Relaxed surfaces of Ba3Rh2Zn7 (I4/mmm)

Miller indices refer to the conventional cell with roughly a = 4.9 Å, c = 26.4 Å. A slab's termination, or an adsorbate's site, needn't be the most stable one. Unless it was free, the lattice is the bulk crystal's, which may come from another functional.

A (103) slab (18 Ba, 12 Rh and 42 Zn atoms), relaxed in r2SCAN with the first 26 atoms held:
72
Lattice="9.7602 0 0 -2.44 15.1208 0 0 0 28.6103" pbc="T T F"
Zn 0 9.215 12.17
Zn 4.88 9.215 12.17
Ba 2.44 14.64 12.383
Ba 7.32 14.64 12.383
Zn 0 5.919 13.135
Zn 4.88 5.919 13.135
Rh 0 11.322 13.336
Zn 2.44 11.329 13.34
Rh 4.88 11.322 13.336
Zn 7.32 11.329 13.34
Zn 0 2.664 14.123
Zn 4.88 2.664 14.123
Ba 2.44 8.033 14.305
Ba 7.32 8.033 14.305
Zn 0 13.402 14.487
Zn 4.88 13.402 14.487
Rh 0 4.745 15.274
Zn 2.44 4.738 15.271
Rh 4.88 4.745 15.274
Zn 7.32 4.738 15.271
Zn 0 10.148 15.475
Zn 4.88 10.148 15.475
Ba 2.44 1.426 16.227
Ba 7.32 1.426 16.227
Zn 0 6.852 16.44
Zn 4.88 6.852 16.44
Ba 0.144 1.453 8.261
Ba 5.05 1.558 8.368
Zn -0.23 11.637 8.501
Zn 4.63 7.944 8.862
Zn 1.291 13.697 9.141
Zn 6.115 13.674 9.249
Zn -0.021 8.743 9.269
Rh -1.191 13.738 9.377
Rh 3.684 14.024 9.618
Zn 0.055 5.114 9.656
Zn 4.955 5.012 9.781
Ba 2.609 10.634 9.948
Ba 7.008 10.406 10.028
Zn 2.478 0.586 10.266
Zn 7.445 0.771 10.414
Zn 2.416 7.122 10.811
Zn 7.32 7.069 10.803
Rh -0.016 7.088 11.024
Rh 4.874 7.074 11.045
Zn -0.195 12.44 11.209
Zn 4.801 12.655 11.326
Ba 2.435 3.816 11.842
Ba 7.398 3.863 11.888
Ba 7.243 12.204 16.723
Ba 2.445 12.251 16.768
Zn 0.079 3.411 17.285
Zn 5.075 3.626 17.402
Rh 0.006 8.992 17.565
Rh 4.896 8.979 17.586
Zn 2.464 8.944 17.8
Zn 7.32 8.998 17.808
Zn 9.635 0.175 18.196
Zn 4.842 0.36 18.344
Ba 7.632 5.661 18.582
Ba 2.271 5.432 18.663
Zn -0.075 11.054 18.829
Rh 1.196 2.043 18.993
Zn 4.825 10.953 18.954
Rh 6.071 2.329 19.233
Zn 4.901 7.324 19.341
Zn 8.526 2.393 19.361
Zn 3.589 2.37 19.47
Zn 0.25 8.122 19.749
Zn 5.111 4.43 20.109
Ba -0.17 14.509 20.242
Ba 4.736 14.614 20.35

A (217) slab (18 Ba, 12 Rh and 42 Zn atoms), relaxed in r2SCAN with the first 27 atoms held:
72
Lattice="10.9122 0 0 1.0912 15.2775 0 0 0 26.8812" pbc="T T F"
Rh 5.456 4.814 11.421
Zn 10.912 4.82 11.417
Ba 2.182 2.182 11.68
Zn 5.456 14.822 11.943
Rh 10.912 14.828 11.939
Zn 1.091 7.964 12.122
Ba 7.639 12.168 12.215
Zn 3.274 5.366 12.362
Zn 5.456 2.728 12.625
Zn 7.639 0.09 12.888
Ba 4.365 8.566 13.035
Zn 10.912 12.77 13.128
Rh 1.091 5.905 13.311
Zn 6.547 5.912 13.307
Ba 8.73 3.274 13.57
Rh 5.456 0.642 13.829
Zn 10.912 0.635 13.833
Zn 7.639 9.055 14.012
Ba 3.274 13.259 14.105
Zn 9.821 6.457 14.252
Zn 1.091 3.819 14.515
Zn 3.274 1.181 14.778
Ba 10.912 9.657 14.925
Zn 6.547 13.861 15.018
Zn 2.182 7.003 15.197
Rh 7.639 6.996 15.201
Ba 4.365 4.365 15.46
Zn 9.453 5.369 7.991
Ba 1.274 15.042 8.051
Zn 3.707 12.737 8.455
Zn 3.125 1.661 8.642
Zn 0.906 2.962 8.617
Ba 6.16 10.134 8.657
Rh 8.205 12.105 9.155
Zn 6.176 13.403 9.191
Ba 2.018 6.181 9.313
Zn 4.438 3.637 9.597
Ba 6.601 0.959 9.716
Rh 9.806 3.746 9.651
Rh 4.208 14.751 9.795
Zn 9.33 10.185 10.042
Zn 7.464 4.168 10.18
Zn 5.337 6.852 10.167
Zn 9.914 13.453 10.228
Ba 1.506 11.027 10.38
Zn 9.784 1.57 10.629
Zn 4.422 12.462 11.019
Ba 8.7 7.135 11.125
Zn 2.195 14.351 11.111
Zn 6.613 1.804 15.508
Zn 8.598 11.694 15.469
Rh 1.094 1.728 15.732
Ba 9.809 14.545 15.98
Zn 3.208 9.754 16.11
Zn 5.481 7.319 16.428
Zn 7.51 5.116 16.691
Zn 9.882 2.272 16.857
Zn 8.797 8.218 16.944
Zn 2.202 15.027 17.081
Ba 6.305 10.571 17.22
Rh 3.113 7.594 17.3
Rh 7.542 2.804 17.431
Ba 10.811 5.485 17.431
Rh 9.891 10.393 17.398
Zn 2.158 3.017 17.469
Ba 4.754 0.67 17.832
Zn 0.865 8.668 17.872
Zn 3.406 5.346 18.299
Zn 5.732 4.079 18.457
Ba 11.76 11.93 18.576
Zn 3.397 9.384 18.849
Zn 8.367 1.116 18.902

A (105) slab (9 Ba, 6 Rh and 21 Zn atoms), relaxed in r2SCAN with the first 19 atoms held:
36
Lattice="4.8801 0 0 -2.44 17.9972 0 0 0 29.464" pbc="T T F"
Ba 2.44 14.947 12.639
Rh 0 11.497 12.777
Zn 2.44 11.503 12.782
Ba 2.44 8.073 12.938
Rh 0 4.648 13.099
Zn 2.44 4.642 13.094
Ba 2.44 1.198 13.238
Zn 0 13.245 14.389
Zn 0 9.849 14.576
Zn 0 6.419 14.732
Zn 0 2.988 14.888
Zn 2.44 17.589 15.075
Ba 2.44 11.639 16.226
Rh 0 8.189 16.365
Zn 2.44 8.195 16.37
Ba 2.44 4.764 16.526
Rh 0 1.34 16.687
Zn 2.44 1.334 16.682
Ba 0 15.887 16.825
Zn -0.532 7.195 7.736
Ba 2.492 11.093 9.349
Ba 2.379 4.807 9.646
Zn 1.29 7.997 9.647
Rh 3.726 7.949 9.889
Zn 0.062 13.003 10.921
Zn -0.089 9.736 11.168
Zn -0.016 2.947 11.428
Zn -0.14 6.305 11.378
Zn 0.039 6.514 18.039
Zn -0.012 9.869 18.044
Zn 0.304 2.866 18.547
Zn 2.405 17.882 18.548
Rh 0.91 4.977 19.625
Zn 3.342 4.537 19.821
Ba 2.464 7.827 19.876
Zn 0.122 5.895 21.681

A (316) slab (24 Ba, 16 Rh and 56 Zn atoms), relaxed in r2SCAN with the first 36 atoms held:
96
Lattice="15.4322 0 0 -6.1729 14.0174 0 0 0 26.9373" pbc="T T F"
Rh 1.543 6.351 11.62
Rh 6.173 1.294 11.754
Zn -0.772 6.613 12.346
Zn 6.944 6.613 12.346
Zn -3.086 9.105 12.291
Ba 4.63 9.166 12.27
Zn 1.543 4.078 12.415
Ba 9.259 4.078 12.415
Zn 3.858 1.542 12.485
Zn 11.574 1.542 12.485
Zn 0 13.068 12.539
Ba 7.716 13.007 12.561
Rh 12.346 6.861 13.076
Rh 1.543 1.804 13.211
Zn 7.716 9.614 13.748
Ba 0 9.675 13.726
Zn 2.315 7.123 13.802
Zn 10.031 7.123 13.802
Zn -0.772 2.052 13.942
Zn 6.944 2.052 13.942
Ba 4.63 4.587 13.872
Zn 12.346 4.587 13.872
Ba 3.086 13.516 14.017
Zn -4.63 13.578 13.996
Rh 7.716 7.37 14.533
Rh 12.346 2.314 14.667
Zn 3.086 10.124 15.205
Ba 10.803 10.185 15.183
Ba 0 5.097 15.329
Zn 7.716 5.097 15.329
Zn -2.315 7.632 15.259
Zn 5.401 7.632 15.259
Zn 2.315 2.561 15.398
Zn 10.031 2.561 15.398
Ba 4.63 0.009 15.474
Zn 12.346 0.07 15.453
Ba 8.83 2.968 7.709
Zn -0.402 3.871 8.105
Zn 12.812 5.144 8.243
Ba 3.601 7.133 8.151
Zn -1.935 13.88 8.309
Zn 1.586 0.128 8.356
Zn 12.598 2.594 8.443
Ba 6.128 11.44 8.441
Zn 5.799 4.075 8.536
Zn 10.743 6.73 8.556
Zn 3.928 13.987 8.705
Rh -0.413 1.517 8.902
Zn 5.903 1.477 9.301
Ba 2.79 3.037 9.43
Rh 10.746 4.361 9.392
Zn 0.714 5.708 9.425
Ba -1.665 8.217 9.37
Zn 6.433 8.163 9.511
Zn 8.901 13.032 9.523
Zn 8.524 5.735 9.575
Ba 1.27 12.177 9.604
Zn 12.912 0.401 9.698
Rh 10.817 1.807 10.148
Rh 6.129 5.874 10.161
Zn 1.509 8.528 10.552
Zn 8.473 1.203 10.824
Ba 9.342 9 10.816
Zn 6.138 3.59 11.046
Zn 11.455 6.114 10.985
Zn 4.696 13.281 11.029
Zn 0.655 1.126 11.063
Zn 3.877 6.006 11.075
Ba -3.141 12.559 11.089
Ba -1.563 3.622 11.167
Rh 3.117 7.802 15.945
Rh 7.691 2.814 16.141
Zn -1.586 10.836 16.363
Zn 12.219 3.918 16.549
Zn 8.825 7.923 16.651
Zn 0.862 7.97 16.719
Ba 7.055 10.786 16.947
Zn 7.702 0.563 16.997
Zn 5.388 2.857 16.987
Zn 2.975 5.613 17.021
Zn 9.407 4.413 17.131
Ba -0.517 1.59 17.275
Rh -1.406 8.62 17.307
Rh 3.041 3.219 17.538
Zn 4.181 8.957 17.741
Rh 9.817 9.986 17.755
Zn -4.713 12.358 17.833
Zn 2.606 0.857 17.964
Ba 6.212 5.986 18.036
Ba 1.164 10.906 18.066
Rh -1.411 4.373 18.153
Zn -3.196 10.11 18.225
Ba 10.741 1.629 18.295
Zn -0.45 6.609 18.43
Ba 11.68 6.765 18.409
Zn 1.056 4.344 18.471

A (107) slab (12 Ba, 8 Rh and 28 Zn atoms), relaxed in r2SCAN with the first 33 atoms held:
48
Lattice="4.8801 0 0 -2.44 21.6054 0 0 0 32.3326" pbc="T T F"
Zn 0 11.511 12.099
Ba 0 20.95 12.331
Rh 0 2.769 12.768
Zn 2.44 2.765 12.762
Ba 2.44 6.173 13.178
Rh 0 9.577 13.588
Zn 2.44 9.582 13.594
Zn 2.44 19.061 13.877
Ba 2.44 13.002 14.024
Zn 0 0.836 14.256
Zn 0 4.244 14.672
Zn 0 7.653 15.088
Ba 0 17.092 15.32
Zn 0 11.033 15.467
Zn 0 20.512 15.75
Rh 2.44 20.517 15.756
Ba 2.44 2.315 16.166
Rh 0 5.719 16.576
Zn 2.44 5.724 16.582
Zn 2.44 15.203 16.865
Ba 2.44 9.144 17.013
Zn 2.44 18.583 17.245
Zn 0 0.386 17.661
Zn 0 3.795 18.076
Ba 0 13.234 18.308
Zn 0 7.175 18.456
Zn 0 16.654 18.739
Rh 2.44 16.659 18.745
Ba 0 20.063 19.155
Rh 0 1.861 19.565
Zn 2.44 1.866 19.571
Ba 2.44 5.286 20.001
Zn 2.44 14.725 20.233
Zn 0 4.938 8.264
Ba 2.44 2.872 9.31
Zn 2.44 6.318 9.598
Rh 0 6.647 9.91
Ba 2.44 9.573 10.133
Zn 0 1.233 10.945
Zn 0 4.62 11.196
Zn 0 8.089 11.769
Zn 2.44 17.789 20.882
Zn 2.44 21.587 20.997
Zn 0 2.937 21.676
Zn 0 18.947 22.428
Rh 2.44 19.669 22.379
Ba 2.44 0.504 23.171
Zn 2.44 19.68 24.729

A (115) slab (24 Ba, 16 Rh and 56 Zn atoms), relaxed in r2SCAN with the first 36 atoms held:
96
Lattice="6.9015 0 0 3.4507 31.5897 0 0 0 27.3623" pbc="T T F"
Ba 3.451 18.916 12.12
Zn 6.901 18.862 12.085
Rh 6.901 0.133 12.232
Zn 5.176 15.934 12.236
Zn 8.627 15.934 12.236
Zn 3.451 12.968 12.361
Ba 6.901 12.968 12.361
Zn 1.725 10.001 12.487
Zn 5.176 10.001 12.487
Rh 6.901 25.803 12.491
Ba 3.451 7.02 12.603
Zn 6.901 7.074 12.638
Zn 6.901 2.124 13.53
Ba 3.451 2.179 13.566
Rh 3.451 14.985 13.677
Zn 5.176 30.787 13.681
Zn 8.627 30.787 13.681
Ba 3.451 27.82 13.807
Zn 6.901 27.82 13.807
Rh 6.901 9.065 13.937
Zn 5.176 24.854 13.932
Zn 8.627 24.854 13.932
Ba 6.901 21.872 14.048
Zn 3.451 21.927 14.083
Zn 3.451 16.977 14.975
Ba 6.901 17.031 15.011
Zn 1.725 14.049 15.126
Zn 5.176 14.049 15.126
Rh 6.901 29.838 15.122
Ba 3.451 11.083 15.252
Zn 6.901 11.083 15.252
Zn 1.725 8.117 15.378
Zn 5.176 8.117 15.378
Rh 3.451 23.918 15.382
Ba 6.901 5.135 15.493
Zn 3.451 5.189 15.529
Zn 6.9 30.482 7.78
Ba 0.318 0.501 7.865
Zn 4.555 2.789 8.018
Ba 7.465 26.211 8.216
Zn 5.021 28.801 8.186
Zn 8.966 29.203 8.342
Zn 4.194 25.566 8.605
Ba 4.907 15.016 8.837
Rh 3.409 0.982 9.081
Rh 7.107 12.995 9.061
Ba 7.831 9.933 9.233
Zn 3.39 19.936 9.196
Ba 6.931 21.011 9.203
Zn 8.692 17.892 9.455
Zn 5.084 11.797 9.59
Zn 5.247 18.251 9.604
Rh 3.428 27.632 9.595
Zn 8.216 15.126 9.677
Zn 2.483 12.803 9.871
Zn 4.528 8.977 10.043
Zn 3.21 3.161 10.282
Zn 5.187 0.874 10.717
Ba 6.678 4.1 10.699
Zn 1.692 1.049 10.811
Rh 6.881 16.866 10.755
Zn 6.82 24.116 10.775
Zn 3.384 29.785 10.775
Ba 6.83 29.634 10.934
Zn 5.137 26.556 11.007
Rh 3.423 10.878 11.071
Ba 3.402 23.483 11.105
Zn 8.747 26.623 11.169
Zn 8.846 19.649 15.447
Ba 6.891 0.111 16.496
Rh 6.869 13.157 16.536
Zn 5.442 28.551 16.513
Zn 9.03 22.248 16.593
Zn 8.487 28.785 16.581
Rh 6.939 20.956 16.696
Zn 5.226 22.851 16.68
Zn 3.938 25.836 16.81
Rh 3.428 7.174 16.861
Ba 7.437 25.451 16.91
Ba 4.67 19.7 17.313
Zn 6.848 30.921 17.325
Zn 7.701 15.086 17.691
Zn 5.907 11.255 17.776
Rh 3.499 28.043 17.847
Zn 4.745 8.919 17.939
Zn 1.907 5.639 17.997
Zn 1.548 12.135 18.028
Zn 5.133 5.971 18.143
Ba 3.496 2.76 18.192
Ba 4.188 14.091 18.291
Zn 6.874 4.014 18.398
Rh 3.618 11.026 18.546
Ba 1.403 8.909 18.757
Zn 5.026 29.805 18.842
Zn 5.383 27.186 19.118
Ba 8.47 28.862 19.886

A (104) slab (18 Ba, 12 Rh and 42 Zn atoms), relaxed in r2SCAN with the first 44 atoms held:
72
Lattice="4.8801 0 0 0 32.8826 0 0 0 31.3001" pbc="T T F"
Rh 0 12.586 12.171
Zn 2.44 12.592 12.175
Zn 2.44 29.033 12.175
Ba 2.44 9.199 12.705
Zn 2.44 25.64 12.705
Rh 0 5.812 13.238
Zn 2.44 5.806 13.234
Zn 2.44 22.247 13.234
Zn 0 14.499 13.582
Ba 0 30.992 13.621
Ba 2.44 2.398 13.752
Zn 2.44 18.892 13.791
Zn 0 11.143 14.139
Zn 0 27.584 14.139
Rh 2.44 27.578 14.135
Zn 0 7.75 14.668
Ba 0 24.192 14.668
Zn 0 4.357 15.198
Zn 0 20.799 15.198
Rh 2.44 20.805 15.202
Zn 2.44 29.491 15.546
Ba 2.44 13.102 15.584
Ba 0 17.391 15.716
Zn 0 1.002 15.754
Rh 0 9.689 16.098
Zn 2.44 9.695 16.103
Zn 2.44 26.136 16.103
Ba 2.44 6.302 16.632
Zn 2.44 22.743 16.632
Rh 0 2.915 17.166
Zn 2.44 2.909 17.161
Zn 2.44 19.35 17.161
Zn 0 11.602 17.509
Ba 0 28.095 17.548
Zn 2.44 15.995 17.718
Ba 2.44 32.384 17.679
Zn 0 8.246 18.066
Zn 0 24.687 18.066
Rh 2.44 24.681 18.062
Zn 0 4.853 18.595
Ba 0 21.295 18.595
Zn 0 1.46 19.125
Zn 0 17.902 19.125
Rh 2.44 17.908 19.129
Zn 0 6.616 8.373
Ba 2.44 11.473 8.733
Zn 2.44 8.255 9.247
Rh 0 8.745 9.432
Zn 2.44 22.068 9.67
Ba 2.44 4.875 9.91
Zn 0 13.724 10.065
Zn 0 10.671 10.796
Ba 0 26.993 10.828
Zn 0 23.696 11.091
Zn 0 7.153 11.224
Rh 2.44 23.695 11.371
Ba 2.44 15.868 11.667
Ba 0 20.405 11.796
Zn 0 3.799 11.946
Ba 2.44 9.835 19.61
Ba 0 14.55 19.604
Zn 2.44 26.417 19.675
Rh 0 6.868 19.932
Zn 2.44 23.237 19.921
Zn 2.44 6.475 20.117
Zn 2.44 19.605 20.869
Zn 2.44 16.642 21.124
Zn 0 8.328 21.804
Rh 2.44 21.82 21.806
Ba 0 24.401 21.827
Zn 0 21.156 22.055
Zn 2.44 22.574 24.036

A (314) slab (21 Ba, 14 Rh and 49 Zn atoms), relaxed in r2SCAN with the first 32 atoms held:
84
Lattice="13.6734 0 0 1.7417 15.3336 0 0 0 26.1175" pbc="T T F"
Zn 10.9 4.198 11.108
Zn 11.771 11.865 11.108
Ba 8.109 2.185 11.307
Zn 9.042 9.845 11.321
Rh 3.201 13.615 11.453
Rh 11.343 9.584 11.861
Ba 4.694 5.679 12.008
Zn 5.502 13.353 11.993
Zn 1.903 3.667 12.206
Zn 2.773 11.334 12.206
Ba 12.803 1.652 12.409
Zn 13.673 9.319 12.409
Zn 10.9 7.304 12.611
Zn 11.771 14.971 12.611
Zn 8.172 5.284 12.824
Ba 8.98 12.958 12.809
Rh 2.331 9.054 12.956
Rh 10.472 5.023 13.364
Ba 3.823 1.119 13.511
Zn 4.631 8.793 13.496
Zn 1.903 6.773 13.709
Zn 2.773 14.44 13.709
Zn 12.803 4.758 13.911
Ba 13.673 12.425 13.911
Zn 10.029 2.744 14.114
Zn 10.9 10.41 14.114
Zn 7.301 0.724 14.327
Ba 8.109 8.398 14.312
Rh 1.46 4.494 14.459
Rh 9.601 0.463 14.867
Zn 3.76 4.232 14.999
Ba 4.694 11.892 15.013
Ba 13.721 1.379 7.548
Zn 13.229 7.525 8.116
Zn 14.132 4.853 8.37
Zn 11.648 5.506 8.512
Ba 10.193 11.532 8.462
Zn 13.712 13.859 8.542
Zn 9.958 3.531 8.777
Rh 1.893 6.982 8.777
Zn 4.371 7.132 9.009
Zn 2.611 13.667 9.082
Ba 6.293 14.831 9.2
Zn 2.861 4.787 9.267
Ba 14.563 10.559 9.313
Rh 12.339 3.229 9.359
Zn 10.947 1.09 9.559
Zn 11.611 8.683 9.619
Ba 8.664 6.724 9.785
Zn 9.786 14.518 9.807
Rh 1.279 2.97 9.937
Rh 12.103 14.144 10.349
Zn 3.667 2.545 10.372
Ba 5.5 10.233 10.502
Zn 1.736 0.593 10.57
Zn 2.645 8.177 10.747
Zn 14.462 13.849 11.036
Ba 13.668 6.257 11.144
Zn 0.914 2.198 14.997
Zn 1.842 9.778 15.159
Zn 12.032 0.186 15.263
Zn 9.905 5.863 15.512
Ba 12.58 7.861 15.518
Zn 11.04 13.489 15.606
Ba 7.249 3.699 15.811
Rh 9.689 11.422 15.974
Rh 2.482 15.321 15.962
Zn 1.565 5.899 16.449
Zn 4.809 14.834 16.443
Ba 4.549 7.586 16.588
Zn 7.455 10.544 16.63
Zn 11.998 11.212 16.804
Zn 1.743 13.104 16.815
Ba 11.874 3.601 16.878
Rh 14.432 10.817 16.986
Zn 10.276 0.55 17.199
Zn 9.854 9.264 17.157
Ba 8.296 13.961 17.152
Zn 8.035 6.921 17.256
Zn 1.367 8.461 17.524
Rh 10.411 6.919 17.558
Ba 2.481 2.498 17.657
Zn 3.036 10.609 17.719
Zn 12.805 0.39 17.764
